Relaxed surfaces of Sn2InI5 (Cmcm)

Miller indices refer to the conventional cell with roughly a = 6.4 Å, b = 14.5 Å, c = 16.3 Å. A slab's termination, or an adsorbate's site, needn't be the most stable one. Unless it was free, the lattice is the bulk crystal's, which may come from another functional.

A (110) slab (20 I, 4 In and 8 Sn atoms), relaxed in r2SCAN:
32
Lattice="8.0182 0 0 0 16.1325 0 0 0 24.2485" pbc="T T F"
I 0.842 0.778 7.269
I 0.842 7.288 7.269
In 2.343 4.033 7.542
I 2.608 12.099 7.949
Sn 3.598 9.019 8.381
Sn 3.598 15.18 8.381
I 4.896 1.897 8.752
I 4.896 6.169 8.752
I 6.271 9.982 9.503
I 6.271 14.216 9.503
Sn 7.522 0.883 9.859
Sn 7.522 7.184 9.859
I 0.727 4.033 10.195
In 0.787 12.099 10.624
I 2.331 8.902 10.996
I 2.331 15.296 10.996
I 6.025 0.836 13.253
I 6.025 7.23 13.253
In 7.569 4.033 13.624
I 7.629 12.099 14.054
Sn 0.835 8.949 14.389
Sn 0.835 15.25 14.389
I 2.085 1.916 14.746
I 2.085 6.15 14.746
I 3.46 9.964 15.496
I 3.46 14.235 15.496
Sn 4.758 0.953 15.868
Sn 4.758 7.113 15.868
I 5.748 4.033 16.3
In 6.013 12.099 16.706
I 7.514 8.845 16.98
I 7.514 15.354 16.98

A (110) slab (20 I, 4 In and 8 Sn atoms), relaxed in r2SCAN with the first 16 atoms held:
32
Lattice="8.0182 0 0 0 16.1325 0 0 0 25.4764" pbc="T T F"
I 0.83 0.821 10.721
I 0.83 7.246 10.721
In 2.25 4.033 11.34
I 2.72 12.099 11.545
Sn 3.547 8.92 11.905
Sn 3.547 15.278 11.905
I 4.757 1.92 12.433
I 4.757 6.146 12.433
I 6.159 9.986 13.044
I 6.159 14.213 13.044
Sn 7.369 0.854 13.571
Sn 7.369 7.212 13.571
I 0.178 4.033 13.932
In 0.648 12.099 14.137
I 2.069 8.887 14.756
I 2.069 15.312 14.756
I 0.772 10.001 7.586
I 0.772 14.198 7.586
Sn 2.077 0.652 8.012
Sn 2.077 7.414 8.012
In 3.18 12.099 8.237
I 3.115 4.033 8.336
I 4.595 8.598 8.994
I 4.595 15.601 8.994
I 6.321 0.532 16.482
I 6.321 7.535 16.482
I 7.801 12.099 17.141
In 7.737 4.033 17.239
Sn 0.821 8.718 17.465
Sn 0.821 15.48 17.465
I 2.126 1.935 17.89
I 2.126 6.131 17.89

A (001) slab (20 I, 4 In and 8 Sn atoms), relaxed in r2SCAN:
32
Lattice="6.4074 0 0 0 14.7008 0 0 0 30.4725" pbc="T T F"
I 3.204 10.304 7.374
In 0 11.226 7.391
I 0 14.04 9.138
I 3.204 6.506 9.336
Sn 3.204 9.368 10.282
I 0 9.631 10.341
I 3.204 2.315 10.401
Sn 0 2.139 10.49
I 3.204 12.491 11.928
Sn 0 12.619 11.976
I 0 5.029 12.12
Sn 3.204 5.252 12.052
I 0 0.806 13.081
I 3.204 8.039 13.23
In 3.204 10.87 15.014
I 0 11.673 14.98
In 0 3.52 15.458
I 3.204 4.323 15.492
I 0 0.688 17.243
I 3.204 8.157 17.391
I 3.204 12.38 18.353
Sn 0 12.603 18.42
I 0 5.141 18.544
Sn 3.204 5.269 18.497
Sn 3.204 9.489 19.982
I 3.204 2.28 20.132
I 0 9.665 20.071
Sn 0 2.017 20.191
I 0 13.856 21.136
I 3.204 6.689 21.335
I 0 2.953 23.098
In 3.204 3.875 23.081

A (100) slab (40 I, 8 In and 16 Sn atoms), relaxed in r2SCAN with the first 32 atoms held:
64
Lattice="14.7008 0 0 0 16.1325 0 0 0 23.9511" pbc="T T F"
I 2.301 0.821 10.374
Sn 9.435 0.854 10.374
I 6.586 1.92 10.374
In 3.85 4.033 10.374
I 10.338 4.033 10.374
I 6.586 6.146 10.374
I 2.301 7.246 10.374
Sn 9.435 7.212 10.374
Sn 5.265 8.92 10.374
I 12.4 8.887 10.374
I 8.115 9.986 10.374
I 4.363 12.099 10.374
In 10.85 12.099 10.374
I 8.115 14.213 10.374
Sn 5.265 15.278 10.374
I 12.4 15.312 10.374
I 9.652 0.821 13.577
Sn 2.085 0.854 13.577
I 13.936 1.92 13.577
I 2.987 4.033 13.577
In 11.201 4.033 13.577
I 13.936 6.146 13.577
Sn 2.085 7.212 13.577
I 9.652 7.246 13.577
I 5.049 8.887 13.577
Sn 12.616 8.92 13.577
I 0.765 9.986 13.577
In 3.5 12.099 13.577
I 11.713 12.099 13.577
I 0.765 14.213 13.577
I 5.049 15.312 13.577
Sn 12.616 15.278 13.577
I 3.048 4.033 7.211
I 11.653 12.099 7.211
In 11.084 4.033 7.266
In 3.617 12.099 7.266
I 9.678 0.822 7.4
Sn 2.104 0.904 7.421
Sn 2.104 7.162 7.421
I 9.678 7.245 7.4
I 5.023 8.888 7.4
Sn 12.597 8.97 7.421
Sn 12.597 15.228 7.421
I 5.023 15.311 7.4
I 13.928 1.907 7.51
I 13.928 6.159 7.51
I 0.773 9.973 7.51
I 0.773 14.225 7.51
I 6.578 1.907 16.441
I 6.578 6.159 16.441
I 8.123 9.973 16.441
I 8.123 14.225 16.441
Sn 9.454 0.904 16.53
Sn 9.454 7.162 16.53
Sn 5.247 8.97 16.53
Sn 5.247 15.228 16.53
I 2.327 0.822 16.552
I 2.327 7.245 16.552
I 12.373 8.888 16.552
I 12.373 15.311 16.552
In 3.734 4.033 16.685
I 10.398 4.033 16.74
I 4.302 12.099 16.74
In 10.967 12.099 16.685

A (010) slab (20 I, 4 In and 8 Sn atoms), relaxed in r2SCAN:
32
Lattice="6.4074 0 0 0 16.1325 0 0 0 29.3912" pbc="T T F"
In 0 4.033 7.096
I 3.204 4.033 8.037
I 0 1.128 8.787
I 0 6.938 8.787
Sn 3.204 0.935 9.044
Sn 3.204 7.132 9.044
I 3.204 9.95 10.256
I 3.204 14.249 10.256
I 3.204 1.933 11.773
I 3.204 6.133 11.773
Sn 3.204 8.989 13.045
Sn 3.204 15.209 13.045
I 0 8.971 13.267
I 0 15.228 13.267
I 3.204 12.099 14.021
In 3.204 4.033 14.598
In 0 12.099 14.793
I 0 4.033 15.371
I 3.204 0.904 16.124
I 3.204 7.162 16.124
Sn 0 0.923 16.346
Sn 0 7.143 16.346
I 0 10 17.618
I 0 14.199 17.618
I 0 1.884 19.135
I 0 6.183 19.135
Sn 0 9.001 20.347
Sn 0 15.198 20.347
I 3.204 9.194 20.604
I 3.204 15.004 20.604
I 0 12.099 21.354
In 3.204 12.099 22.295
